Relaxed crystal structures

Sc3Hg4C (P21/m), relaxed in r2SCAN:
{"group": "P2_1/m", "cell": {"a": 9.534, "b": 3.435, "c": 9.93, "beta": 93.32}, "sites": [["Sc", "2e", 0.6407, 0.75, 0.0455], ["Sc", "2e", 0.9242, 0.25, 0.1061], ["Sc", "2e", 0.2214, 0.75, 0.179], ["Hg", "2e", 0.4902, 0.25, 0.2382], ["Hg", "2e", 0.7855, 0.75, 0.3204], ["Hg", "2e", 0.0706, 0.25, 0.3881], ["Hg", "2e", 0.3613, 0.75, 0.4689], ["C", "2e", 0.1493, 0.25, 0.0381]]}

Sc3Hg4C (Immm), relaxed in r2SCAN:
{"group": "Immm", "cell": {"a": 3.398, "b": 4.525, "c": 21.172}, "sites": [["Sc", "2a", 0, 0, 0], ["C", "2d", 0.5, 0, 0.5], ["Sc", "4i", 0, 0, 0.4276], ["Hg", "4i", 0, 0, 0.1392], ["Hg", "4i", 0, 0, 0.2853]]}

Sc3Hg4C (Immm), relaxed in r2SCAN:
{"group": "Immm", "cell": {"a": 3.306, "b": 4.681, "c": 20.495}, "sites": [["Sc", "2a", 0, 0, 0], ["Sc", "4i", 0, 0, 0.4232], ["Hg", "4i", 0, 0, 0.1387], ["Hg", "4j", 0.5, 0, 0.2808], ["C", "2d", 0.5, 0, 0.5]]}

Sc3Hg4C (R-3), relaxed in r2SCAN:
{"group": "R-3", "cell": {"a": 6.151, "c": 30.547}, "sites": [["Sc", "18f", 0.3516, 0.0012, 0.039], ["C", "6c", 0, 0, 0.3331], ["Hg", "6c", 0, 0, 0.1035], ["Hg", "18f", 0.5491, 0.0029, 0.1258]]}

Sc3Hg4Si (Immm), relaxed in r2SCAN:
{"group": "Immm", "cell": {"a": 3.324, "b": 5.118, "c": 20.571}, "sites": [["Sc", "2a", 0, 0, 0], ["Sc", "4i", 0, 0, 0.3982], ["Hg", "4i", 0, 0, 0.1403], ["Hg", "4j", 0.5, 0, 0.2757], ["Si", "2d", 0.5, 0, 0.5]]}

Sc3Au4C (Immm), relaxed in r2SCAN:
{"group": "Immm", "cell": {"a": 3.265, "b": 4.661, "c": 18.637}, "sites": [["Sc", "2a", 0, 0, 0], ["Sc", "4i", 0, 0, 0.4137], ["Au", "4i", 0, 0, 0.1445], ["Au", "4j", 0.5, 0, 0.2746], ["C", "2d", 0.5, 0, 0.5]]}

Sc3Hg4C (R-3m), relaxed in r2SCAN:
{"group": "R-3m", "cell": {"a": 3.422, "c": 48.271}, "sites": [["Sc", "3a", 0, 0, 0], ["Sc", "6c", 0, 0, 0.1418], ["Hg", "6c", 0, 0, 0.2392], ["Hg", "6c", 0, 0, 0.3786], ["C", "3b", 0, 0, 0.5]]}
